Relaxed surfaces of C4Si4F (P-3m1)

Miller indices refer to the conventional cell with roughly a = 3.1 Å, c = 23.5 Å. A slab's termination, or an adsorbate's site, needn't be the most stable one. Unless it was free, the lattice is the bulk crystal's, which may come from another functional.

A (0001) slab (8 C, 2 F and 8 Si atoms), relaxed in r2SCAN+rVV10:
18
Lattice="3.0761 0 0 -1.538 2.664 0 0 0 34.8311" pbc="T T F"
F 1.538 0.888 6.861
Si 1.538 0.888 8.442
C 0 0 9.044
Si 0 0 10.934
C 0 1.776 11.563
Si 0 1.776 13.447
C 1.538 0.888 14.074
Si 1.538 0.888 15.957
C 0 0 16.602
C 0 0 18.229
Si 0 1.776 18.874
C 0 1.776 20.757
Si 1.538 0.888 21.384
C 1.538 0.888 23.268
Si 0 0 23.897
C 0 0 25.787
Si 0 1.776 26.389
F 0 1.776 27.97

A (0001) slab (16 C, 4 F and 16 Si atoms), relaxed in r2SCAN+rVV10 with the first 20 atoms held:
36
Lattice="3.0761 0 0 -1.538 2.664 0 0 0 58.2185" pbc="T T F"
C 0 0 16.603
C 0 0 18.228
Si 0 1.776 18.874
C 0 1.776 20.757
Si 1.538 0.888 21.384
C 1.538 0.888 23.269
Si 0 0 23.898
C 0 0 25.789
Si 0 1.776 26.391
F 0 1.776 27.971
F 1.538 0.888 30.247
Si 1.538 0.888 31.828
C 0 0 32.43
Si 0 0 34.32
C 0 1.776 34.95
Si 0 1.776 36.834
C 1.538 0.888 37.461
Si 1.538 0.888 39.344
C 0 0 39.99
C 0 0 41.616
F 1.538 0.888 6.861
Si 1.538 0.888 8.442
C 0 0 9.044
Si 0 0 10.934
C 0 1.776 11.563
Si 0 1.776 13.447
C 1.538 0.888 14.074
Si 1.538 0.888 15.957
Si 0 1.776 42.262
C 0 1.776 44.144
Si 1.538 0.888 44.771
C 1.538 0.888 46.655
Si 0 0 47.284
C 0 0 49.175
Si 0 1.776 49.777
F 0 1.776 51.357
